Relaxed structures: Pm-3m TmAu(110) on Fm-3m ZrN(100)

6 cells of TmAu(110) on 10 of ZrN(100), with [001] along [01-2]; the film is strained by +3.2% and −2.7% in the plane and +0.1% along its normal. The learned potential PET-MAD placed the film on the substrate, for up to three pairs of terminations. DFT then relaxed up to 6 Å on each side of the interface, with the rest of the substrate held and the rest of the film rigid, and the same atoms of each slab alone.

The interface (30 Au, 60 N, 30 Tm and 60 Zr atoms), relaxed in r2SCAN+rVV10:
180
Lattice="3.2387 9.716 0 -9.716 3.2387 0 0 0 38.4" pbc="T T F"
N -9.712 3.24 6.888
N -6.473 3.24 6.888
N -3.234 3.24 6.888
N 0.004 3.24 6.888
N -6.473 6.478 6.888
N -3.234 6.478 6.888
N 0.004 6.478 6.888
N -6.473 9.717 6.888
N -3.234 9.717 6.888
N 0.004 9.717 6.888
Zr -4.856 1.62 7.092
Zr -1.618 1.62 7.092
Zr -8.095 4.858 7.092
Zr -4.856 4.858 7.092
Zr -1.618 4.858 7.092
Zr -8.095 8.097 7.092
Zr -4.857 8.097 7.092
Zr -1.618 8.097 7.092
Zr 1.621 8.097 7.092
Zr -4.856 11.336 7.092
N -4.856 1.619 9.243
N -1.617 1.619 9.243
N -8.095 4.857 9.243
N -4.856 4.857 9.243
N -1.617 4.857 9.243
N -8.095 8.096 9.243
N -4.856 8.096 9.243
N -1.617 8.096 9.243
N 1.621 8.096 9.243
N -4.856 11.335 9.243
Zr -6.478 3.237 9.276
Zr -3.239 3.237 9.276
Zr -0.001 3.238 9.276
Zr -6.478 6.476 9.276
Zr -3.239 6.476 9.276
Zr -0.001 6.476 9.276
Zr -6.478 9.715 9.276
Zr -3.239 9.715 9.276
Zr 0 9.715 9.276
Zr 3.238 9.715 9.276
N 0 0 11.553
Zr -4.858 1.619 11.553
Zr -1.619 1.619 11.553
N -6.477 3.239 11.553
N -3.239 3.239 11.553
N 0 3.239 11.553
Zr -8.097 4.858 11.553
Zr -4.858 4.858 11.553
Zr -1.619 4.858 11.553
Zr 1.619 4.858 11.553
N -6.477 6.477 11.553
N -3.239 6.477 11.553
N 0 6.477 11.553
Zr -4.858 8.097 11.553
Zr -1.619 8.097 11.553
Zr 1.619 8.097 11.553
N -6.477 9.716 11.553
N -3.239 9.716 11.553
N 0 9.716 11.553
Zr -4.858 11.335 11.553
Zr 0 0 13.843
N -4.858 1.619 13.843
N -1.619 1.619 13.843
Zr -6.477 3.239 13.843
Zr -3.239 3.239 13.843
Zr 0 3.239 13.843
N -8.097 4.858 13.843
N -4.858 4.858 13.843
N -1.619 4.858 13.843
N 1.619 4.858 13.843
Zr -6.477 6.477 13.843
Zr -3.239 6.477 13.843
Zr 0 6.477 13.843
N -4.858 8.097 13.843
N -1.619 8.097 13.843
N 1.619 8.097 13.843
Zr -6.477 9.716 13.843
Zr -3.239 9.716 13.843
Zr 0 9.716 13.843
N -4.858 11.335 13.843
Zr -4.861 1.621 16.085
N -6.479 3.236 16.142
N 0.007 3.246 16.125
Zr -8.099 4.849 16.086
Zr -4.855 4.867 16.144
Zr -1.626 4.863 16.082
N 0.005 6.483 16.148
Zr -1.617 8.107 16.095
N -3.246 9.717 16.144
Zr -1.618 1.613 16.157
N -3.239 3.241 16.159
N -6.479 6.477 16.157
N -3.247 6.49 16.159
Zr -8.076 8.118 16.169
Zr -4.872 8.105 16.186
Zr 1.619 8.096 16.19
N -6.477 9.729 16.207
N 0.004 9.711 16.169
N 3.233 9.714 16.198
Zr -4.872 11.328 16.162
N -8.109 4.835 18.213
Zr -6.457 3.248 18.345
Zr 0.002 3.242 18.31
N -1.63 4.867 18.276
N -1.612 8.081 18.304
N -1.636 11.32 18.273
Zr -3.251 3.252 18.395
Zr -6.461 6.482 18.408
Zr -3.216 6.453 18.414
Zr -0.077 6.474 18.359
Zr -3.195 9.685 18.369
Zr -0.04 9.809 18.415
N -1.6 1.683 18.522
Zr -9.707 3.238 18.511
N -4.857 4.829 18.488
N 1.586 4.847 18.511
N -4.83 8.106 18.523
N 1.558 8.121 18.524
Zr -6.482 9.734 18.53
N -4.796 11.358 18.523
Au -7.89 5.076 20.544
Tm 1.228 4.701 20.915
Au -1.837 5.197 20.916
Tm -4.64 7.925 20.949
Tm -1.393 2.159 20.976
Tm -4.994 4.722 20.96
Tm 0.938 8.161 20.953
Au -1.946 8.994 21.114
Tm -3.952 11.375 21.065
Au -4.2 2.009 21.168
Au -6.396 12.832 21.439
Au -6.455 9.92 21.529
Tm -1.946 6.739 23.25
Tm -7.914 5.048 23.325
Tm -3.095 3.549 23.594
Au -0.096 4.238 23.604
Au -4.936 5.973 23.624
Au -3.89 9.225 23.594
Tm -0.882 9.981 23.565
Au -6.001 2.635 23.685
Au -1.227 1.122 23.758
Au 0.985 7.417 23.766
Tm -6.811 8.282 23.795
Tm -5.818 11.566 23.843
Au -3.628 1.866 26.074
Tm -0.659 2.675 26.074
Au -8.486 3.485 26.074
Tm -5.517 4.295 26.074
Au -2.549 5.104 26.074
Tm 0.42 5.914 26.074
Au -7.407 6.723 26.074
Tm -4.438 7.533 26.074
Au -1.469 8.343 26.074
Tm 1.5 9.152 26.074
Au -6.327 9.962 26.074
Tm -3.358 10.772 26.074
Tm -3.093 3.485 28.62
Tm -7.951 5.105 28.62
Tm -2.013 6.724 28.62
Tm -6.871 8.343 28.62
Tm -0.934 9.963 28.62
Tm -5.792 11.582 28.62
Au -1.203 1.058 28.756
Au -6.061 2.677 28.756
Au -0.123 4.296 28.756
Au -4.981 5.916 28.756
Au 0.956 7.535 28.756
Au -3.902 9.154 28.756
Au -3.636 1.87 31.017
Au -8.494 3.49 31.017
Au -2.557 5.109 31.017
Au -7.415 6.728 31.017
Au -1.477 8.347 31.017
Au -6.335 9.967 31.017
Tm -0.664 2.679 31.266
Tm -5.522 4.298 31.266
Tm 0.415 5.917 31.266
Tm -4.443 7.537 31.266
Tm 1.495 9.156 31.266
Tm -3.363 10.775 31.266

The strained slab of Pm-3m TmAu(110) alone (30 Au and 30 Tm atoms), relaxed in r2SCAN+rVV10:
60
Lattice="3.2387 9.716 0 -9.716 3.2387 0 0 0 24" pbc="T T F"
Tm -0.703 2.674 7.039
Tm -5.561 4.293 7.039
Tm 0.376 5.913 7.039
Tm -4.481 7.532 7.039
Tm 1.456 9.151 7.038
Tm -3.402 10.771 7.039
Au -3.672 1.864 7.216
Au -8.53 3.486 7.216
Au -2.593 5.104 7.216
Au -7.452 6.722 7.216
Au -1.514 8.342 7.215
Au -6.372 9.961 7.215
Au -1.244 1.054 9.463
Au -6.101 2.673 9.464
Tm -3.132 3.484 9.542
Au -0.164 4.294 9.463
Tm -7.99 5.103 9.542
Au -5.022 5.914 9.463
Tm -2.052 6.722 9.542
Au 0.915 7.533 9.462
Tm -6.91 8.342 9.541
Au -3.943 9.151 9.463
Tm -0.973 9.961 9.541
Tm -5.831 11.58 9.541
Au -3.669 1.864 11.99
Tm -0.701 2.674 11.99
Au -8.527 3.483 11.99
Tm -5.559 4.293 11.99
Au -2.59 5.103 11.99
Tm 0.379 5.912 11.99
Au -7.448 6.722 11.99
Tm -4.479 7.532 11.99
Au -1.51 8.341 11.99
Tm 1.458 9.151 11.99
Au -6.368 9.961 11.99
Tm -3.4 10.77 11.99
Tm -3.134 3.484 14.536
Tm -7.992 5.103 14.536
Tm -2.054 6.722 14.536
Tm -6.913 8.342 14.536
Tm -0.975 9.961 14.536
Tm -5.833 11.58 14.536
Au -1.244 1.056 14.672
Au -6.102 2.675 14.672
Au -0.165 4.295 14.672
Au -5.023 5.914 14.672
Au 0.915 7.533 14.672
Au -3.943 9.153 14.672
Au -3.678 1.869 16.933
Au -8.536 3.488 16.933
Au -2.598 5.107 16.933
Au -7.456 6.727 16.933
Au -1.518 8.346 16.933
Au -6.376 9.965 16.933
Tm -0.706 2.677 17.182
Tm -5.564 4.296 17.182
Tm 0.374 5.916 17.182
Tm -4.484 7.535 17.182
Tm 1.454 9.155 17.182
Tm -3.404 10.774 17.182
